Relaxed structures: I4/mmm Sr3Ti2O7(001) on I-42m Cu2CdSnS4(001)

2 cells of Sr3Ti2O7(001) on 1 of Cu2CdSnS4(001), with [110] along [100]; the film is strained by +0.9% and +0.9% in the plane and −0.4% along its normal. The learned potential PET-MAD placed the film on the substrate, for up to three pairs of terminations. DFT then relaxed up to 6 Å on each side of the interface, with the rest of the substrate held and the rest of the film rigid, and the same atoms of each slab alone.

The interface (5 Cd, 10 Cu, 28 O, 20 S, 5 Sn, 12 Sr and 8 Ti atoms), relaxed in r2SCAN+rVV10:
88
Lattice="5.559 0 0 0 5.559 0 0 0 60.48" pbc="T T F"
Cu 0.001 2.786 7.513
S 4.006 1.345 7.593
S 1.565 4.215 7.593
Cd 0.002 0 9.098
Sn 2.784 2.78 9.128
S 1.438 1.434 10.655
S 4.131 4.121 10.654
Cu 0.003 2.775 11.829
Cu 2.784 5.553 11.826
S 4.217 1.342 13.027
S 1.342 4.217 13.027
Sn 0 0 14.546
Cd 2.78 2.78 14.546
S 1.342 1.342 16.066
S 4.217 4.217 16.066
Cu 2.78 0 17.26
Cu 0 2.78 17.26
S 4.122 1.437 18.455
S 1.437 4.122 18.455
Cd 0 0 19.975
Sn 2.78 2.78 19.975
S 1.437 1.437 21.494
S 4.122 4.122 21.494
Cu 2.78 0 22.689
Cu 0 2.78 22.689
S 4.217 1.342 23.883
S 1.342 4.217 23.883
Sn 0 0 25.403
Cd 2.78 2.78 25.403
S 1.342 1.342 26.923
S 4.217 4.217 26.923
Cu 2.79 0.012 28.112
Cu 0.005 2.786 28.112
S 4.136 1.441 29.302
S 1.441 4.133 29.292
Sn 2.762 2.773 30.809
Cd 5.544 5.538 30.825
S 1.528 1.35 32.334
S 4.123 4.085 32.327
Cu 5.348 2.409 33.189
O 4.967 2.097 35.047
O 2.144 4.911 35.153
Sr 2.289 2.18 35.261
Sr 5.027 4.985 35.271
O 3.599 0.775 37.035
O 0.822 3.513 37.047
O 3.629 3.551 37.03
Ti 2.241 4.955 36.987
O 0.809 0.762 37.067
Ti 5.032 2.175 37.059
Sr 2.229 2.16 38.999
O 4.978 2.15 38.983
O 2.209 4.917 39.009
Sr 5.003 4.939 39
O 0.822 0.759 40.931
O 3.602 0.759 40.932
O 0.823 3.539 40.932
O 3.601 3.538 40.931
Ti 4.993 2.151 40.963
Ti 2.213 4.93 40.963
Sr 2.213 2.151 42.713
Sr 4.993 4.93 42.713
O 4.992 2.149 42.91
O 2.213 4.929 42.91
O 2.213 2.146 45.189
O 4.993 4.926 45.189
Sr 4.992 2.152 45.385
Sr 2.213 4.931 45.385
Ti 2.213 2.15 47.136
Ti 4.993 4.929 47.136
O 0.822 0.759 47.167
O 3.602 0.758 47.167
O 0.822 3.538 47.167
O 3.602 3.539 47.167
O 2.211 2.144 49.096
Sr 5.001 2.155 49.081
Sr 2.221 4.934 49.081
O 4.99 4.924 49.096
O 0.823 0.755 51.056
O 3.604 0.759 51.054
Ti 2.228 2.158 51.096
O 0.825 3.538 51.054
O 3.602 3.535 51.056
Ti 5.008 4.938 51.096
Sr 5.008 2.158 52.778
Sr 2.229 4.938 52.778
O 2.208 2.142 52.992
O 4.987 4.922 52.992

The strained slab of I4/mmm Sr3Ti2O7(001) alone (28 O, 12 Sr and 8 Ti atoms), relaxed in r2SCAN+rVV10:
48
Lattice="5.559 0 0 0 5.559 0 0 0 32" pbc="T T F"
O 5.008 2.145 7.054
O 2.229 4.922 7.054
Sr 2.23 2.156 7.271
Sr 5.01 4.935 7.271
O 0.839 0.757 8.996
O 3.618 0.758 8.996
Ti 5.009 2.154 8.956
O 0.84 3.536 8.996
O 3.62 3.538 8.996
Ti 2.229 4.933 8.955
O 5.009 2.147 10.947
O 2.23 4.927 10.948
Sr 2.227 2.149 10.964
Sr 5.006 4.928 10.964
O 0.838 0.757 12.881
O 3.619 0.758 12.882
Ti 5.009 2.149 12.913
O 0.839 3.537 12.882
O 3.617 3.536 12.881
Ti 2.229 4.928 12.913
Sr 2.229 2.149 14.663
Sr 5.009 4.928 14.663
O 5.008 2.147 14.86
O 2.229 4.927 14.86
O 2.229 2.144 17.139
O 5.009 4.924 17.139
Sr 5.009 2.15 17.335
Sr 2.229 4.929 17.335
O 0.838 0.757 19.117
O 3.618 0.756 19.116
Ti 2.229 2.148 19.086
O 0.839 3.536 19.116
O 3.618 3.537 19.117
Ti 5.009 4.928 19.086
O 2.227 2.142 21.046
Sr 5.017 2.153 21.03
Sr 2.237 4.932 21.03
O 5.006 4.922 21.046
O 0.839 0.753 23.006
O 3.62 0.757 23.004
Ti 2.244 2.156 23.046
O 0.841 3.536 23.004
O 3.618 3.533 23.006
Ti 5.024 4.936 23.046
Sr 5.024 2.156 24.727
Sr 2.245 4.936 24.727
O 2.224 2.14 24.942
O 5.003 4.92 24.942
